Relaxed surfaces of Sb16Te3 (R-3m)

Miller indices refer to the conventional cell with roughly a = 4.4 Å, c = 109.7 Å. A slab's termination, or an adsorbate's site, needn't be the most stable one. Unless it was free, the lattice is the bulk crystal's, which may come from another functional.

A (0001) slab (16 Sb and 3 Te atoms), relaxed in r2SCAN+D4 with the first 13 atoms held:
19
Lattice="4.3204 0 0 -2.1602 3.7416 0 0 0 48.5062" pbc="T T F"
Sb 0 0 12.731
Te 0 2.494 14.419
Sb 2.16 1.247 16.976
Sb 0 0 18.491
Sb 0 2.494 20.809
Sb 2.16 1.247 22.318
Sb 0 0 24.612
Sb 0 2.494 26.123
Sb 2.16 1.247 28.416
Sb 0 0 29.926
Sb 0 2.494 32.219
Sb 2.16 1.247 33.73
Sb 0 0 36.024
Te 0 0 7.147
Sb 0 2.494 8.805
Te 2.16 1.247 10.785
Sb 0 2.494 37.527
Sb 2.16 1.247 39.885
Sb 0 0 41.397

A (10-14) slab (48 Sb and 9 Te atoms), relaxed in r2SCAN+D4 with the first 21 atoms held:
57
Lattice="4.3204 0 0 0 37.119 0 0 0 25.2621" pbc="T T F"
Sb 0 35.52 10.707
Sb 2.16 6.642 10.848
Sb 0 14.377 11.057
Sb 2.16 22.083 11.271
Sb 0 29.813 11.481
Te 2.16 0.503 11.68
Sb 0 8.311 11.88
Sb 2.16 16.042 12.09
Sb 0 23.748 12.304
Sb 2.16 31.482 12.513
Sb 0 2.604 12.654
Sb 2.16 10.776 12.804
Sb 0 18.482 13.018
Sb 2.16 26.188 13.231
Te 0 34.183 13.405
Te 2.16 4.445 13.663
Sb 0 12.439 13.837
Sb 2.16 20.146 14.051
Sb 0 27.852 14.264
Sb 2.16 36.023 14.414
Sb 0 7.145 14.555
Sb 0 5.517 7.411
Sb 2.16 13.417 7.427
Sb 0 21.093 7.641
Sb 2.16 28.864 7.853
Sb 2.16 7.315 8.059
Sb 0 15.148 8.226
Te 0 36.916 8.174
Sb 2.16 22.834 8.432
Sb 0 30.601 8.683
Sb 2.16 1.783 8.863
Sb 0 9.985 9.27
Sb 2.16 17.678 9.502
Sb 0 25.396 9.716
Te 0 3.877 9.855
Sb 2.16 11.792 9.876
Te 2.16 33.593 9.998
Sb 0 19.496 10.092
Sb 2.16 27.225 10.288
Sb 2.16 15.031 15.02
Sb 0 22.757 15.232
Sb 2.16 8.949 15.288
Sb 2.16 30.563 15.361
Te 0 0.959 15.463
Sb 0 16.852 15.607
Sb 2.16 24.58 15.814
Sb 0 32.389 15.995
Sb 2.16 3.479 16.425
Sb 0 11.669 16.655
Sb 2.16 19.408 16.896
Sb 0 27.139 17.11
Te 0 5.252 17.233
Sb 2.16 13.406 17.461
Te 2.16 34.858 17.592
Sb 0 21.153 17.679
Sb 2.16 28.921 17.798
Sb 0 36.664 18.082

A (10-17) slab (48 Sb and 9 Te atoms), relaxed in r2SCAN+D4 with the first 23 atoms held:
57
Lattice="4.3204 0 0 -2.1602 37.8042 0 0 0 26.2206" pbc="T T F"
Sb 0 1.323 10.976
Sb 0 11.227 11.189
Sb 0 21.436 11.33
Sb 0 30.912 11.644
Te 2.16 3.253 11.8
Sb 2.16 13.746 11.873
Sb 2.16 23.194 12.194
Te 2.16 33.687 12.267
Sb 0 6.028 12.423
Sb 0 15.504 12.737
Sb 0 25.714 12.878
Sb 0 35.617 13.091
Sb 2.16 7.79 13.286
Sb 2.16 18.023 13.421
Sb 2.16 27.47 13.743
Te 0 0 13.854
Sb 0 10.334 13.965
Sb 0 19.781 14.286
Sb 0 30.014 14.421
Sb 2.16 2.187 14.617
Sb 2.16 12.091 14.83
Sb 2.16 22.3 14.97
Sb 2.16 31.776 15.285
Sb 0 27.884 7.293
Sb 2.16 20.085 7.811
Sb 2.16 29.649 8.028
Sb 0 21.893 8.439
Sb 0 12.391 8.463
Te 0 32.685 8.859
Sb 2.16 14.224 8.977
Sb 2.16 4.582 9.19
Sb 2.16 24.583 9.406
Sb 2.16 34.567 9.479
Sb 0 6.477 9.585
Sb 0 26.434 9.839
Sb 0 16.865 9.995
Sb 2.16 18.733 10.407
Te 0 36.935 10.384
Sb 2.16 9.348 10.666
Sb 2.16 29.115 10.896
Te 0 4.201 15.32
Sb 0 24.178 15.508
Sb 0 14.788 15.749
Te 0 34.62 15.998
Sb 2.16 16.659 16.158
Sb 2.16 7.061 16.253
Sb 2.16 26.879 16.601
Sb 2.16 36.562 16.621
Sb 0 8.904 16.751
Sb 0 28.726 17.06
Sb 0 19.298 17.182
Te 2.16 1.092 17.281
Sb 2.16 11.615 17.716
Sb 2.16 21.137 17.685
Sb 0 3.434 18.116
Sb 0 13.42 18.344
Te 2.16 5.328 18.817

A (1 0 -1 22) slab (64 Sb and 12 Te atoms), relaxed in r2SCAN+D4 with the first 29 atoms held:
76
Lattice="4.3204 0 0 0 45.889 0 0 0 25.8415" pbc="T T F"
Sb 2.16 16.439 10.704
Sb 0 18.396 10.8
Sb 2.16 11.899 10.979
Sb 0 13.855 11.075
Sb 2.16 7.358 11.254
Sb 0 9.315 11.35
Sb 2.16 2.818 11.528
Sb 0 4.774 11.625
Sb 2.16 44.144 11.821
Sb 0 0.215 11.915
Te 0 41.349 12.349
Sb 2.16 39.25 12.359
Te 0 36.94 12.526
Te 0 32.531 12.703
Sb 2.16 34.63 12.694
Sb 0 27.777 13.138
Sb 2.16 29.737 13.232
Sb 0 23.217 13.427
Sb 2.16 25.173 13.524
Sb 0 18.676 13.703
Sb 2.16 20.633 13.799
Sb 0 14.136 13.978
Sb 2.16 16.093 14.074
Sb 0 9.595 14.253
Sb 2.16 11.552 14.349
Sb 0 5.056 14.527
Sb 2.16 7.011 14.624
Sb 0 0.492 14.82
Sb 2.16 2.452 14.914
Sb 0 23.31 7.312
Sb 2.16 25.207 7.403
Sb 2.16 20.447 7.618
Sb 2.16 15.904 7.847
Sb 0 18.584 7.758
Sb 2.16 11.369 8.118
Sb 0 14.039 8.05
Sb 0 9.502 8.329
Sb 2.16 6.831 8.389
Sb 0 4.967 8.605
Sb 2.16 2.281 8.665
Sb 0 0.417 8.9
Sb 2.16 43.571 9.046
Te 2.16 38.911 9.429
Sb 0 41.652 9.421
Sb 0 36.824 9.546
Sb 0 32.079 9.658
Te 2.16 30.184 9.77
Te 2.16 34.577 9.8
Sb 0 22.941 10.236
Sb 0 27.46 10.169
Sb 2.16 25.571 10.313
Sb 2.16 21.03 10.461
Te 2.16 43.597 15.366
Sb 0 32.212 15.744
Te 2.16 39.203 15.73
Sb 0 41.436 15.707
Sb 0 36.757 15.843
Sb 2.16 30.315 16.034
Te 2.16 34.769 16.005
Sb 0 27.618 16.237
Sb 0 23.037 16.384
Sb 2.16 25.764 16.401
Sb 0 18.486 16.714
Sb 2.16 21.164 16.664
Sb 2.16 16.62 16.944
Sb 0 13.95 16.997
Sb 2.16 12.083 17.212
Sb 0 9.409 17.277
Sb 2.16 7.543 17.484
Sb 0 4.843 17.569
Sb 2.16 2.975 17.764
Te 0 0.186 18.139
Sb 2.16 44.126 18.172
Te 0 41.53 18.532
Te 0 37.124 18.714
Sb 2.16 39.183 18.721

A (1 0 -1 10) slab (48 Sb and 9 Te atoms), relaxed in r2SCAN+D4 with the first 22 atoms held:
57
Lattice="4.3204 0 0 0 38.8392 0 0 0 24.8089" pbc="T T F"
Sb 2.16 13.727 10.453
Sb 0 1.695 10.582
Te 2.16 28.584 10.683
Sb 0 16.299 10.898
Sb 2.16 4.291 11.019
Sb 0 30.583 11.323
Sb 2.16 18.13 11.594
Sb 0 6.121 11.715
Te 2.16 32.832 11.877
Sb 0 20.703 12.039
Sb 2.16 8.694 12.16
Sb 0 35.08 12.431
Sb 2.16 22.533 12.735
Sb 0 10.525 12.856
Te 2.16 37.08 13.07
Sb 0 25.129 13.172
Sb 2.16 13.097 13.301
Sb 0 1.062 13.431
Sb 2.16 26.964 13.867
Sb 0 14.928 13.997
Sb 2.16 2.897 14.125
Te 0 29.785 14.227
Te 0 27.187 7.27
Sb 2.16 14.651 7.628
Sb 0 2.646 7.792
Sb 2.16 29.047 7.836
Sb 0 16.515 7.974
Sb 2.16 4.519 8.109
Te 0 31.532 8.593
Sb 2.16 19.216 8.815
Sb 0 7.265 8.958
Sb 2.16 33.797 8.987
Sb 0 21.077 9.057
Sb 2.16 9.141 9.213
Te 0 35.808 9.533
Sb 2.16 23.691 9.816
Sb 0 11.828 10.012
Sb 2.16 38.65 10.129
Sb 0 25.548 10.191
Sb 2.16 17.704 14.676
Sb 0 5.704 14.829
Sb 2.16 31.931 14.856
Sb 0 19.581 14.992
Sb 2.16 7.577 15.171
Te 0 34.057 15.327
Sb 2.16 22.179 15.725
Sb 0 10.154 15.846
Sb 0 24.028 15.96
Sb 2.16 36.508 15.991
Sb 2.16 11.999 16.13
Te 0 38.429 16.36
Sb 2.16 26.819 16.724
Sb 0 14.704 16.915
Sb 0 28.752 16.92
Sb 2.16 2.642 17.021
Sb 2.16 16.548 17.381
Sb 0 4.484 17.509

A (1 0 -1 10) slab (48 Sb and 9 Te atoms), relaxed in r2SCAN+D4 with the first 23 atoms held:
57
Lattice="4.3204 0 0 0 38.8392 0 0 0 25.9421" pbc="T T F"
Sb 0 5.089 10.805
Sb 2.16 31.476 11.076
Sb 0 18.929 11.38
Sb 2.16 6.921 11.501
Te 0 33.475 11.715
Sb 2.16 21.524 11.817
Sb 0 9.493 11.945
Sb 2.16 36.296 12.076
Sb 0 23.36 12.511
Sb 2.16 11.324 12.641
Sb 0 38.132 12.77
Te 2.16 26.181 12.872
Sb 0 13.896 13.086
Sb 2.16 1.888 13.207
Sb 0 28.18 13.511
Sb 2.16 15.727 13.782
Sb 0 3.718 13.903
Te 2.16 30.429 14.065
Sb 0 18.3 14.227
Sb 2.16 6.291 14.348
Sb 0 32.677 14.62
Sb 2.16 20.13 14.923
Sb 0 8.122 15.044
Sb 0 15.512 7.312
Sb 2.16 3.415 7.435
Sb 0 5.274 7.886
Sb 2.16 17.329 7.853
Sb 0 20.086 8.58
Sb 2.16 8.016 8.705
Sb 2.16 21.935 8.91
Sb 0 9.871 9.006
Sb 0 34.507 8.993
Sb 2.16 36.43 9.194
Te 0 24.942 9.397
Sb 2.16 12.449 9.661
Sb 0 0.399 9.931
Sb 2.16 26.788 9.87
Sb 0 14.319 9.998
Sb 2.16 2.303 10.151
Te 0 29.233 10.741
Sb 2.16 17.051 10.783
Te 2.16 34.776 15.111
Sb 0 23.042 15.348
Sb 2.16 10.856 15.565
Sb 2.16 24.924 15.704
Sb 0 37.679 15.763
Sb 0 12.73 15.855
Sb 2.16 0.743 16.058
Te 0 27.546 16.574
Sb 2.16 15.459 16.705
Sb 0 3.448 16.81
Sb 0 17.318 17.049
Sb 2.16 29.52 16.962
Sb 2.16 5.314 17.152
Te 0 31.9 17.38
Sb 2.16 34.302 17.976
Te 0 36.251 18.488

A (1 0 -1 16) slab (64 Sb and 12 Te atoms), relaxed in r2SCAN+D4 with the first 28 atoms held:
76
Lattice="4.3204 0 0 0 41.8467 0 0 0 27.5578" pbc="T T F"
Sb 0 18.244 11.548
Sb 2.16 20.854 11.551
Sb 0 22.777 11.927
Sb 2.16 25.387 11.93
Sb 0 27.31 12.306
Sb 2.16 29.92 12.308
Sb 0 31.842 12.684
Sb 2.16 34.474 12.675
Te 2.16 39.242 12.926
Sb 0 36.401 13.049
Sb 0 41.321 13.218
Te 2.16 1.784 13.383
Sb 0 4.094 13.549
Sb 0 9.014 13.718
Te 2.16 6.173 13.84
Sb 2.16 10.941 14.091
Sb 0 13.573 14.082
Sb 2.16 15.495 14.459
Sb 0 18.105 14.461
Sb 2.16 20.028 14.837
Sb 0 22.638 14.84
Sb 2.16 24.561 15.216
Sb 0 27.171 15.219
Sb 2.16 29.094 15.594
Sb 0 31.705 15.597
Sb 2.16 33.626 15.973
Sb 0 36.259 15.964
Te 0 41.026 16.215
Sb 0 4.877 7.625
Sb 2.16 6.791 7.652
Sb 0 9.651 7.682
Sb 2.16 11.517 7.864
Sb 0 14.347 8.038
Sb 2.16 16.219 8.336
Sb 0 18.852 8.577
Sb 2.16 20.732 8.654
Sb 0 23.394 8.961
Sb 2.16 25.272 9.024
Sb 0 27.934 9.336
Sb 2.16 29.81 9.403
Sb 0 32.511 9.706
Sb 2.16 34.39 9.778
Te 0 37.266 9.76
Sb 2.16 39.191 10.018
Sb 2.16 2.049 10.26
Te 0 41.75 10.256
Te 0 4.234 10.473
Sb 2.16 7.067 10.526
Sb 0 9.027 10.639
Sb 2.16 11.688 10.784
Sb 0 13.621 10.876
Sb 2.16 16.294 11.28
Sb 2.16 38.193 16.211
Sb 2.16 1.32 16.507
Te 0 3.637 16.741
Sb 2.16 6.035 17.021
Te 0 8.153 17.046
Sb 2.16 11.026 16.996
Sb 0 12.931 17.023
Sb 2.16 15.619 17.386
Sb 0 17.49 17.422
Sb 2.16 20.145 17.748
Sb 0 22.022 17.799
Sb 2.16 24.674 18.126
Sb 0 26.551 18.18
Sb 2.16 29.208 18.504
Sb 0 31.084 18.563
Sb 2.16 33.767 18.874
Sb 0 35.648 18.949
Sb 2.16 38.372 19.064
Sb 0 40.308 19.137
Te 2.16 1.197 19.457
Sb 0 3.292 19.702
Te 2.16 5.543 19.894
Sb 0 8.162 20.016
Te 2.16 10.021 20.368

A (1 0 -1 16) slab (64 Sb and 12 Te atoms), relaxed in r2SCAN+D4 with the first 28 atoms held:
76
Lattice="4.3204 0 0 0 41.8467 0 0 0 27.4323" pbc="T T F"
Te 2.16 24.968 11.425
Sb 0 22.127 11.548
Sb 0 27.047 11.717
Te 2.16 29.357 11.882
Sb 0 31.667 12.048
Sb 0 36.587 12.217
Te 2.16 33.746 12.339
Sb 2.16 38.514 12.59
Sb 0 41.146 12.581
Sb 2.16 1.221 12.958
Sb 0 3.831 12.96
Sb 2.16 5.754 13.336
Sb 0 8.364 13.339
Sb 2.16 10.287 13.715
Sb 0 12.897 13.718
Sb 2.16 14.82 14.093
Sb 0 17.431 14.096
Sb 2.16 19.352 14.472
Sb 0 21.985 14.463
Te 0 26.752 14.714
Sb 2.16 23.911 14.837
Sb 2.16 28.831 15.006
Te 0 31.141 15.171
Sb 2.16 33.451 15.337
Sb 2.16 38.371 15.505
Te 0 35.53 15.628
Sb 2.16 1.083 15.87
Sb 0 40.298 15.879
Sb 0 8.672 7.428
Sb 2.16 10.551 7.552
Sb 0 13.462 7.675
Sb 2.16 15.332 7.897
Sb 0 18.257 8.048
Te 0 23.006 8.299
Sb 2.16 20.141 8.395
Sb 2.16 24.97 8.527
Te 0 27.455 8.742
Sb 2.16 29.672 8.862
Te 0 31.774 9.102
Sb 2.16 34.468 9.352
Sb 0 36.407 9.372
Sb 2.16 39.137 9.621
Sb 0 41.015 9.669
Sb 2.16 1.822 10.006
Sb 0 3.693 10.02
Sb 2.16 6.304 10.403
Sb 0 8.221 10.351
Sb 2.16 10.864 10.506
Sb 0 12.815 10.56
Sb 2.16 15.528 10.822
Sb 0 17.47 10.849
Sb 2.16 20.201 11.319
Sb 0 3.031 16.124
Sb 2.16 5.747 16.57
Sb 0 7.691 16.597
Sb 2.16 10.381 16.863
Sb 0 12.331 16.919
Sb 0 16.883 17.023
Sb 2.16 14.966 17.075
Sb 2.16 19.508 17.403
Sb 0 21.38 17.428
Sb 2.16 24.099 17.686
Sb 0 26.035 17.711
Te 2.16 28.724 17.949
Sb 0 30.828 18.192
Te 2.16 33.041 18.305
Sb 0 35.537 18.528
Te 2.16 37.495 18.749
Sb 0 40.398 18.768
Sb 2.16 0.435 18.859
Sb 0 3.13 19.052
Sb 2.16 5.014 19.379
Sb 0 7.877 19.53
Sb 2.16 9.745 19.751
Sb 0 12.639 19.878
Sb 2.16 14.516 20

A (1 0 -1 22) slab (64 Sb and 12 Te atoms), relaxed in r2SCAN+D4 with the first 28 atoms held:
76
Lattice="4.3204 0 0 0 45.889 0 0 0 26.0809" pbc="T T F"
Sb 2.16 21.926 10.964
Sb 0 23.883 11.061
Sb 2.16 17.386 11.239
Sb 0 19.342 11.336
Sb 2.16 12.822 11.532
Sb 0 14.783 11.625
Sb 2.16 7.929 12.07
Te 0 10.028 12.06
Te 0 5.619 12.237
Te 0 1.21 12.414
Sb 2.16 3.309 12.404
Sb 0 42.344 12.849
Sb 2.16 44.305 12.943
Sb 0 37.785 13.138
Sb 2.16 39.741 13.235
Sb 0 33.244 13.414
Sb 2.16 35.201 13.51
Sb 0 28.704 13.688
Sb 2.16 30.66 13.785
Sb 0 24.163 13.964
Sb 2.16 26.12 14.06
Sb 0 19.623 14.238
Sb 2.16 21.579 14.335
Sb 0 15.06 14.531
Sb 2.16 17.02 14.624
Sb 0 10.166 15.069
Te 2.16 12.265 15.059
Te 2.16 7.856 15.236
Sb 0 33.317 7.266
Sb 2.16 35.215 7.416
Sb 0 28.575 7.492
Sb 2.16 30.473 7.566
Sb 2.16 25.879 7.895
Sb 0 24.021 8.014
Sb 2.16 21.38 8.107
Sb 0 19.516 8.316
Sb 2.16 16.845 8.384
Sb 0 14.977 8.611
Sb 2.16 12.251 8.742
Sb 0 10.334 9.007
Te 2.16 7.643 9.145
Sb 0 5.534 9.251
Te 2.16 44.709 9.412
Sb 0 0.741 9.527
Te 2.16 3.331 9.507
Sb 0 41.876 9.949
Sb 0 37.392 10.148
Sb 0 32.908 10.171
Sb 2.16 40.017 10.172
Sb 2.16 35.51 10.325
Sb 0 28.38 10.438
Sb 2.16 30.992 10.418
Sb 2.16 26.479 10.736
Sb 0 5.501 15.588
Sb 0 0.682 15.784
Te 2.16 3.412 15.777
Sb 2.16 44.641 15.814
Sb 0 42.08 15.948
Sb 0 37.604 16.218
Sb 2.16 40.24 16.159
Sb 0 33.057 16.333
Sb 2.16 35.749 16.391
Sb 0 28.513 16.623
Sb 2.16 31.185 16.652
Sb 2.16 26.642 16.935
Sb 0 23.968 16.974
Sb 2.16 22.102 17.206
Sb 0 19.392 17.274
Sb 2.16 17.52 17.479
Te 0 14.689 17.848
Sb 2.16 12.725 17.917
Te 0 10.228 18.065
Sb 2.16 8.048 18.285
Te 0 5.926 18.437
Sb 0 0.992 18.633
Sb 2.16 2.937 18.657

A (1 0 -1 19) slab (64 Sb and 12 Te atoms), relaxed in r2SCAN+D4 with the first 38 atoms held:
76
Lattice="4.3204 0 0 -2.1602 43.7547 0 0 0 24.1365" pbc="T T F"
Sb 2.16 7.235 10.285
Sb 2.16 11.808 10.306
Sb 2.16 16.356 10.344
Sb 2.16 20.905 10.38
Sb 2.16 25.453 10.417
Te 2.16 39.344 10.37
Te 0 0 10.496
Sb 2.16 2.316 10.487
Sb 0 9.184 10.513
Sb 0 13.753 10.537
Sb 2.16 30.002 10.454
Sb 2.16 34.571 10.478
Sb 0 41.439 10.504
Te 0 4.411 10.621
Sb 0 18.302 10.574
Sb 0 22.85 10.611
Sb 0 27.399 10.648
Sb 0 31.947 10.685
Sb 0 36.52 10.706
Sb 0 9.261 13.431
Sb 0 13.834 13.452
Sb 0 18.382 13.489
Sb 0 22.931 13.526
Te 0 41.37 13.515
Te 2.16 2.026 13.641
Sb 0 4.342 13.632
Sb 0 27.479 13.563
Sb 0 32.029 13.599
Sb 0 36.597 13.623
Sb 2.16 43.465 13.649
Sb 2.16 11.21 13.659
Sb 2.16 15.779 13.683
Sb 2.16 20.328 13.719
Te 2.16 6.437 13.767
Sb 2.16 24.876 13.756
Sb 2.16 29.425 13.793
Sb 2.16 33.973 13.83
Sb 2.16 38.546 13.851
Sb 2.16 11.47 7.418
Sb 2.16 16.032 7.449
Te 0 37.16 7.402
Sb 0 0.09 7.462
Sb 2.16 6.852 7.464
Sb 0 9.59 7.507
Sb 0 14.157 7.535
Sb 2.16 20.579 7.487
Sb 2.16 25.125 7.526
Sb 2.16 39.124 7.482
Te 0 41.632 7.515
Te 2.16 2.207 7.55
Sb 0 4.917 7.584
Sb 0 18.702 7.572
Sb 0 23.248 7.607
Sb 0 27.801 7.64
Sb 2.16 29.678 7.566
Sb 2.16 34.277 7.597
Sb 0 32.397 7.664
Sb 2.16 11.504 16.539
Sb 0 13.384 16.473
Sb 0 17.98 16.497
Sb 0 22.533 16.53
Te 0 4.149 16.621
Sb 2.16 16.103 16.57
Sb 2.16 20.656 16.61
Sb 2.16 25.203 16.65
Sb 0 27.079 16.565
Sb 0 31.624 16.602
Sb 0 36.191 16.63
Sb 0 40.864 16.552
Te 2.16 43.574 16.586
Sb 2.16 1.936 16.674
Sb 2.16 6.657 16.655
Te 0 8.621 16.734
Sb 2.16 29.749 16.688
Sb 2.16 34.312 16.718
Sb 2.16 38.929 16.672

A (1 0 -1 25) slab (64 Sb and 12 Te atoms), relaxed in r2SCAN+D4 with the first 27 atoms held:
76
Lattice="4.3204 0 0 -2.1602 48.2196 0 0 0 25.6704" pbc="T T F"
Sb 0 24.596 11.126
Sb 2.16 22.637 11.152
Te 0 47.601 11.245
Sb 2.16 45.507 11.385
Sb 2.16 18.123 11.709
Sb 0 20.081 11.683
Te 0 43.212 11.696
Sb 2.16 40.917 12.007
Te 0 38.823 12.147
Sb 0 15.567 12.24
Sb 2.16 13.608 12.266
Sb 2.16 9.094 12.822
Sb 0 11.052 12.797
Sb 2.16 36.066 12.848
Sb 0 34.104 12.877
Sb 2.16 4.557 13.398
Sb 0 6.519 13.37
Sb 0 29.571 13.449
Sb 2.16 31.529 13.424
Sb 0 25.056 14.006
Sb 2.16 27.015 13.98
Te 0 1.801 14.099
Sb 0 47.926 14.24
Sb 2.16 22.501 14.537
Sb 0 20.542 14.563
Te 2.16 45.631 14.55
Sb 0 43.336 14.861
Sb 0 29.29 7.342
Sb 2.16 31.188 7.316
Sb 2.16 26.445 7.816
Sb 0 1.504 7.962
Sb 0 24.594 8.082
Sb 0 47.814 8.25
Sb 2.16 21.928 8.326
Te 2.16 44.979 8.465
Sb 0 20.081 8.665
Sb 0 42.904 8.721
Sb 2.16 17.423 8.883
Te 2.16 40.669 9.047
Sb 0 38.226 9.153
Sb 0 15.571 9.277
Sb 2.16 12.886 9.43
Te 2.16 36.32 9.413
Sb 0 11.042 9.7
Sb 2.16 8.414 9.939
Sb 0 33.618 9.933
Sb 2.16 31.738 10.195
Sb 0 6.59 10.258
Sb 0 29.101 10.281
Sb 2.16 4.045 10.557
Sb 2.16 27.205 10.615
Sb 0 2.133 10.745
Sb 2.16 17.966 15.063
Te 2.16 41.314 15.115
Sb 0 38.706 15.224
Sb 0 16.072 15.397
Sb 2.16 13.485 15.473
Sb 2.16 36.833 15.61
Sb 0 11.614 15.748
Sb 2.16 9 15.892
Sb 0 34.147 15.978
Sb 0 7.158 16.232
Sb 2.16 32.305 16.256
Sb 0 29.583 16.409
Sb 2.16 27.729 16.803
Sb 0 2.406 16.949
Te 2.16 4.338 16.93
Sb 0 25.065 17.023
Te 0 48.064 17.162
Sb 2.16 23.219 17.362
Sb 0 20.561 17.609
Sb 2.16 45.853 17.568
Te 0 43.76 17.712
Sb 2.16 18.711 17.869
Sb 0 15.889 18.341
Sb 2.16 13.991 18.361

A (1 0 -1 25) slab (64 Sb and 12 Te atoms), relaxed in r2SCAN+D4 with the first 35 atoms held:
76
Lattice="4.3204 0 0 -2.1602 48.2196 0 0 0 27.8492" pbc="T T F"
Sb 2.16 45.507 11.385
Sb 2.16 18.123 11.709
Sb 0 20.081 11.683
Te 0 43.212 11.696
Sb 2.16 40.917 12.007
Te 0 38.823 12.147
Sb 0 15.567 12.24
Sb 2.16 13.608 12.266
Sb 2.16 9.094 12.822
Sb 0 11.052 12.797
Sb 2.16 36.066 12.848
Sb 0 34.104 12.877
Sb 2.16 4.557 13.398
Sb 0 6.519 13.37
Sb 0 29.571 13.449
Sb 2.16 31.529 13.424
Sb 0 25.056 14.006
Sb 2.16 27.015 13.98
Te 0 1.801 14.099
Sb 0 47.926 14.24
Sb 2.16 22.501 14.537
Sb 0 20.542 14.563
Te 2.16 45.631 14.55
Sb 0 43.336 14.861
Te 2.16 41.242 15.001
Sb 0 16.028 15.12
Sb 2.16 17.987 15.094
Sb 0 11.514 15.676
Sb 2.16 13.472 15.651
Sb 2.16 36.524 15.731
Sb 0 38.486 15.702
Sb 2.16 8.939 16.224
Sb 0 6.977 16.252
Sb 2.16 31.991 16.303
Sb 0 33.949 16.278
Sb 0 29.346 7.314
Sb 2.16 31.249 7.32
Sb 0 24.59 7.827
Sb 2.16 26.49 7.777
Sb 2.16 21.897 8.392
Sb 0 20.049 8.631
Sb 2.16 17.407 8.892
Sb 0 15.558 9.209
Sb 2.16 12.907 9.442
Sb 0 11.059 9.765
Sb 2.16 8.398 9.999
Sb 0 33.709 9.991
Sb 0 29.101 10.241
Sb 2.16 31.814 10.181
Sb 0 6.55 10.33
Sb 2.16 27.206 10.584
Sb 2.16 3.866 10.663
Sb 0 24.559 10.777
Sb 0 1.972 11.156
Sb 2.16 22.68 11.184
Te 0 47.54 11.306
Sb 0 29.473 16.396
Sb 2.16 27.624 16.814
Te 2.16 4.144 17.035
Sb 0 25.022 16.951
Sb 2.16 23.174 17.375
Sb 0 2.022 17.468
Sb 0 20.532 17.578
Te 0 47.961 17.589
Sb 2.16 45.565 17.769
Sb 2.16 18.685 17.93
Te 0 43.528 17.884
Sb 0 16.021 18.148
Sb 2.16 14.172 18.476
Sb 0 11.467 18.732
Sb 2.16 9.615 19.043
Te 0 6.787 19.663
Sb 2.16 4.85 19.801
Te 0 2.183 20.28
Sb 0 48.056 20.573
Te 2.16 45.992 20.665
